Relaxed structures from a DFT study of the aqueous equilibrium [Ti(OH)4(H2O)2] + C5H9NO4 ⇌ [Ti(C5H7NO4)(OH)2(H2O)] + 3 H2O; ligand, in any protonation state: L-glutamate

They can include metastable forms and fragments. Learned potentials proposed many of the starting structures.

A dissolved species (5 C, 13 H, 1 N, 8 O and 1 Ti atoms, singlet), relaxed in B3LYP-D4 in a continuum of water:
28
pbc="F F F"
Ti -1.315 -1.919 1.473
N 0.873 3.242 -0.468
C 0.692 1.879 -1.06
C 1.805 0.966 -0.525
C 1.855 -0.42 -1.166
C 0.804 -1.42 -0.729
O 0.501 -2.364 -1.489
O 0.307 -1.282 0.451
C -0.721 1.375 -0.709
O -1.212 1.804 0.381
O -1.249 0.565 -1.494
H 1.827 3.597 -0.621
H 0.219 3.923 -0.876
H 0.782 1.99 -2.149
H 2.764 1.468 -0.73
H 1.713 0.88 0.569
H 1.834 -0.357 -2.264
H 2.82 -0.889 -0.903
O -3.165 -1.886 1.248
O -0.885 -2.721 2.844
O -1.345 0.028 2.272
O -1.22 -3.501 0.054
H 0.693 3.219 0.546
H -3.761 -2.202 1.944
H -1.344 0.748 1.564
H -0.615 0.239 2.876
H -0.59 -3.216 -0.685
H -2.066 -3.744 -0.355

A dissolved species (5 C, 11 H, 1 N, 7 O and 1 Ti atoms, singlet), relaxed in B3LYP-D4 in a continuum of water:
25
pbc="F F F"
Ti -1.778 -0.083 -0.007
N 0.095 0.317 -1.227
C 1.077 -0.771 -1.038
C 2.207 -0.388 -0.066
C 1.837 -0.162 1.417
C 0.633 0.741 1.56
O 0.711 1.974 1.638
O -0.516 0.129 1.504
C 0.299 -2.031 -0.631
O -0.97 -1.851 -0.389
O 0.851 -3.125 -0.563
H 0.527 1.235 -1.097
H -0.243 0.309 -2.192
H 1.559 -1.014 -1.998
H 2.968 -1.18 -0.109
H 2.677 0.523 -0.471
H 1.606 -1.125 1.895
H 2.701 0.288 1.925
O -3.088 -0.705 1.097
O -2.755 0.201 -1.507
O -1.801 2.024 0.266
H -2.954 -1.094 1.976
H -2.676 0.813 -2.255
H -1.025 2.362 0.767
H -1.944 2.612 -0.494

A dissolved species (5 C, 11 H, 1 N, 7 O and 1 Ti atoms, singlet), relaxed in B3LYP-D4 in a continuum of water:
25
pbc="F F F"
Ti 1.81 -0.894 0.418
N -0.24 2.295 0.288
C -1.248 1.189 0.282
C -1.202 0.485 -1.089
C -1.765 -0.935 -1.106
C -0.882 -2.04 -0.536
O 0.411 -1.843 -0.54
O -1.378 -3.101 -0.159
C -0.96 0.25 1.469
O 0.23 -0.231 1.546
O -1.865 -0.008 2.266
H -0.296 2.858 1.146
H -0.395 2.933 -0.504
H -2.232 1.642 0.448
H -0.166 0.47 -1.458
H -1.775 1.106 -1.794
H -1.934 -1.229 -2.156
H -2.746 -0.996 -0.611
O 2.149 0.942 0.176
O 3.058 -1.452 -0.786
O 2.579 -1.624 1.903
H 0.74 1.901 0.211
H 2.857 1.186 -0.44
H 3.081 -1.362 -1.751
H 2.166 -1.544 2.778

A dissolved species (5 C, 15 H, 1 N, 9 O and 1 Ti atoms, singlet), relaxed in B3LYP-D4 in a continuum of water:
31
pbc="F F F"
Ti -1.259 2.257 -0.203
N 0.004 -1.637 -1.412
C -0.819 -2.039 -0.234
C -0.043 -2.993 0.684
C 1.436 -2.644 0.953
C 1.664 -1.206 1.412
O 1.941 -0.96 2.604
O 1.521 -0.301 0.51
C -1.364 -0.768 0.445
O -1.388 0.269 -0.321
O -1.774 -0.818 1.602
H -0.535 -1.056 -2.065
H 0.804 -1.068 -1.057
H -1.703 -2.566 -0.625
H -0.6 -3.047 1.63
H -0.077 -3.998 0.238
H 1.818 -3.338 1.713
H 2.027 -2.804 0.036
O -2.508 2.731 0.762
O -0.247 4.168 -0.147
O 0.916 1.91 -1.46
O 0.202 1.783 1.34
O -1.847 2.559 -1.958
H 0.658 4.135 -0.501
H 0.36 -2.454 -1.923
H 0.751 1.616 -2.369
H -0.189 4.618 0.712
H 0.76 2.504 1.669
H 0.818 1.02 1.096
H -2.721 2.955 -2.092
H 1.393 1.173 -1.039

A dissolved species with 12 outer waters (5 C, 35 H, 1 N, 19 O and 1 Ti atoms, singlet), relaxed in B3LYP-D4 in a continuum of water:
61
pbc="F F F"
Ti -0.055 -1.108 0.104
N 1.975 -0.503 -0.701
C 3.023 -1.455 -0.286
C 3.828 -0.949 0.923
C 3.055 -0.803 2.248
C 1.885 0.155 2.137
O 2.044 1.383 2.263
O 0.729 -0.36 1.868
C 2.343 -2.793 0.015
O 1.051 -2.724 0.196
O 2.979 -3.838 0.099
H 2.26 0.469 -0.537
H 1.842 -0.569 -1.711
H 3.734 -1.628 -1.107
H 4.659 -1.65 1.088
H 4.277 0.017 0.642
H 2.684 -1.783 2.581
H 3.75 -0.419 3.007
O -1.48 -1.686 1.045
O -0.68 -1.323 -1.59
O -0.493 0.933 -0.112
H -1.709 -1.719 2.022
H -1.57 -1.025 -1.923
H -0.042 1.457 0.571
H -0.266 1.379 -1.012
O -2.49 2.083 -3.237
H -3.082 2.731 -2.825
H -2.795 1.205 -2.903
O -2.304 -1.575 3.561
H -2.067 -0.619 3.617
H -3.271 -1.588 3.368
O -1.38 1.024 3.258
H -0.627 0.649 2.754
H -1.983 1.364 2.564
O 4.571 2.509 2.463
H 3.685 2.083 2.397
H 4.645 3.037 1.654
O -3.955 -0.735 0.237
H -3.096 -1.165 0.463
H -3.797 0.201 0.501
O 2.389 2.65 -0.371
H 1.569 2.679 -0.893
H 2.116 2.383 0.525
O -3.119 -0.455 -2.348
H -3.612 -1.014 -2.969
H -3.565 -0.564 -1.468
O -4.955 -1.656 2.693
H -5.551 -0.997 3.08
H -4.743 -1.312 1.794
O 0.063 2.145 -2.278
H -0.837 2.206 -2.688
H 0.62 1.627 -2.915
O -2.973 1.727 0.989
H -2.176 1.581 0.436
H -3.296 2.611 0.76
O 0.91 -1.874 -3.727
H 0.379 -2.234 -4.454
H 0.277 -1.75 -2.977
O 1.658 0.748 -3.989
H 1.574 1.045 -4.907
H 1.393 -0.206 -3.997

A dissolved species with 12 outer waters (5 C, 35 H, 1 N, 19 O and 1 Ti atoms, singlet), relaxed in B3LYP-D4 in a continuum of water:
61
pbc="F F F"
Ti -0.008 -0.365 0.928
N 1.848 -0.324 -0.347
C 2.689 -1.506 -0.075
C 3.912 -1.195 0.806
C 3.663 -0.824 2.286
C 2.542 0.179 2.433
O 2.733 1.407 2.484
O 1.353 -0.333 2.42
C 1.765 -2.598 0.473
O 0.519 -2.258 0.606
O 2.189 -3.723 0.749
H 2.391 0.547 -0.312
H 1.509 -0.393 -1.313
H 3.085 -1.906 -1.023
H 4.572 -2.073 0.786
H 4.458 -0.379 0.309
H 3.386 -1.727 2.85
H 4.592 -0.415 2.705
O -1.307 -0.831 2.109
O -1.02 0.023 -0.551
O 0.207 1.682 1.164
H -1.185 -1.531 2.815
H -1.829 0.614 -0.472
H 0.979 1.908 1.728
H 0.256 2.272 0.342
O -0.864 -2.733 3.92
H -0.372 -3.475 3.484
H -1.675 -3.136 4.267
O -3.799 0.317 2.011
H -2.908 -0.103 2.108
H -3.885 0.907 2.775
O -3.206 1.519 -0.358
H -3.557 1.155 0.493
H -3.717 1.111 -1.094
O -2.24 3.893 -1.255
H -2.67 3.13 -0.795
H -2.747 4.68 -1.005
O 3.19 2.57 -0.152
H 3.115 2.313 0.785
H 2.316 2.939 -0.376
O -0.068 1.248 -2.822
H -0.873 1.627 -3.254
H -0.42 0.756 -2.043
O 0.413 3.201 -0.948
H -0.467 3.643 -0.994
H 0.377 2.558 -1.699
O -4.036 0.34 -2.698
H -3.469 -0.472 -2.648
H -4.9 0.051 -3.028
O -2.42 2.409 -3.692
H -3.055 1.709 -3.42
H -2.426 3.045 -2.946
O 1.498 -0.914 -3.437
H 2.372 -0.607 -3.719
H 0.946 -0.099 -3.393
O 0.501 -4.784 2.708
H 1.101 -4.464 1.993
H 1.079 -5.25 3.33
O -2.201 -1.674 -2.379
H -1.704 -1.186 -1.682
H -2.527 -2.475 -1.942
